Relaxed surfaces of LiInCd2S4 (I-42m)

Miller indices refer to the conventional cell with roughly a = 5.8 Å, c = 11.4 Å. A slab's termination, or an adsorbate's site, needn't be the most stable one. Unless it was free, the lattice is the bulk crystal's, which may come from another functional.

A (110) slab (6 Cd, 3 In, 3 Li and 12 S atoms), relaxed in r2SCAN with the first 8 atoms held:
24
Lattice="7.05 0 0 -2.2759 6.6725 0 0 0 24.6509" pbc="T T F"
In 0 0 11.292
S 0.091 2.475 11.292
Li 2.387 3.336 11.292
S 2.461 5.787 11.292
Cd 3.525 0 13.343
S 3.498 2.541 13.328
Cd -1.138 3.336 13.343
S -1.165 5.878 13.359
S 0.016 2.484 7.07
S 2.428 5.856 7.07
Li 6.893 0.112 7.466
In 2.049 3.578 7.645
Cd -1.116 3.302 9.176
Cd 1.288 6.663 9.176
S 3.518 2.527 9.29
S -1.132 5.854 9.253
S 0.078 2.424 15.391
In 2.381 3.341 15.408
S 2.505 5.816 15.391
Li -2.241 6.648 15.554
Cd 3.155 0.11 17.021
Cd 5.688 3.651 17.021
S 3.478 2.555 17.465
S -1.279 5.96 17.671

A (102) slab (12 Cd, 6 In, 6 Li and 24 S atoms), relaxed in r2SCAN:
48
Lattice="5.8015 0 0 0 16.3133 0 0 0 24.6861" pbc="T T F"
S 1.45 12.161 6.951
S 1.429 0.039 7.075
S 1.541 4.013 7.197
S 1.34 8.15 7.177
Li 2.648 10.186 7.423
Cd 2.569 14.186 7.599
In 2.617 1.933 7.826
Cd 2.629 6.196 7.816
Cd 0.119 12.17 9.019
Li 0.065 16.232 9.128
In 0.056 8.225 9.244
S 4.342 10.162 9.208
Cd 0.056 4.104 9.281
S 4.442 14.296 9.28
S 4.489 1.954 9.362
S 4.436 6.157 9.491
S 1.57 16.257 11.146
S 1.495 8.085 11.278
Cd 2.938 10.189 11.332
S 1.465 12.267 11.268
In 2.998 14.196 11.285
S 1.535 4.083 11.378
Cd 3.012 2.018 11.5
Li 2.95 6.11 11.459
Li 0.049 12.17 13.227
Cd 0.111 16.262 13.186
S 4.436 14.198 13.308
In 0.097 4.084 13.401
S 4.366 6.013 13.419
Cd 0.037 8.091 13.355
S 4.396 10.195 13.408
S 4.471 2.024 13.541
S 1.535 12.124 15.195
S 1.588 0.013 15.324
S 1.542 3.985 15.406
In 2.956 10.055 15.442
Cd 2.956 14.176 15.405
S 1.442 8.118 15.478
Li 2.966 2.048 15.558
Cd 3.019 6.111 15.667
In 5.517 0.034 16.86
Cd 5.53 12.084 16.871
Cd 5.469 4.095 17.087
Li 5.548 8.095 17.263
S 4.241 10.131 17.509
S 4.441 14.267 17.49
S 4.33 1.928 17.611
S 4.351 6.12 17.735

A (101) slab (12 Cd, 6 In, 6 Li and 24 S atoms), relaxed in r2SCAN with the first 22 atoms held:
48
Lattice="7.05 0 0 -2.2759 10.5753 0 0 0 29.91" pbc="T T F"
S -0.091 1.621 11.699
S 2.296 6.908 11.699
Li 4.663 1.078 12.367
Li 0 6.365 12.367
S 3.552 3.159 13.035
S -1.111 8.446 13.035
Cd 1.138 2.669 13.661
Cd 3.525 7.957 13.661
S -0.074 4.819 14.268
S 2.313 10.107 14.268
In 4.663 4.26 14.955
In 0 9.548 14.955
S 1.165 1.077 15.642
S 3.552 6.365 15.642
Cd 5.801 0.564 16.249
Cd 1.138 5.852 16.249
S 4.572 2.698 16.875
S -0.091 7.986 16.875
Li 2.276 2.155 17.543
Li 4.663 7.443 17.543
S 1.165 4.236 18.211
S 3.552 9.524 18.211
Li 6.718 0.041 7.575
S 1.325 7.661 7.668
S 5.986 2.211 7.752
Cd -0.659 6.984 8.842
Cd 3.88 1.836 8.958
S 2.353 3.778 9
S 4.754 8.927 9.127
In 0.095 3.13 9.715
In 2.384 8.39 9.696
S -1.101 5.202 10.487
S 1.3 10.522 10.526
Cd 3.476 4.775 11.045
Cd -1.139 10.084 11.094
Cd 1.147 9.095 18.793
Cd 5.841 3.675 18.882
S 4.529 5.837 19.359
S 2.141 0.602 19.463
In 6.846 0.09 20.2
In 2.212 5.276 20.21
S 1.103 7.456 20.778
S 5.792 2.176 20.916
Cd -1.392 7.291 20.972
Cd 3.301 2.141 21.065
S 2.26 3.991 22.221
S 4.68 9.178 22.176
Li 2.554 8.324 22.368

A (001) slab (6 Cd, 3 In, 3 Li and 12 S atoms), relaxed in r2SCAN:
24
Lattice="5.8015 0 0 0 5.8015 0 0 0 31.5808" pbc="T T F"
Cd 0 2.901 8.349
S 4.137 1.295 8.623
S 1.664 4.506 8.623
Li 0 0 10.011
In 2.901 2.901 10.066
S 1.407 1.452 11.425
S 4.395 4.35 11.425
Cd 2.901 0 12.887
Cd 0 2.901 12.962
S 4.327 1.451 14.426
S 1.474 4.351 14.426
In 0 0 15.79
Li 2.901 2.901 15.79
S 1.474 1.451 17.155
S 4.327 4.351 17.155
Cd 0 2.901 18.619
Cd 2.901 0 18.693
S 4.395 1.452 20.156
S 1.407 4.35 20.156
In 2.901 2.901 21.515
Li 0 0 21.57
S 1.664 1.295 22.957
S 4.137 4.506 22.957
Cd 0 2.901 23.232
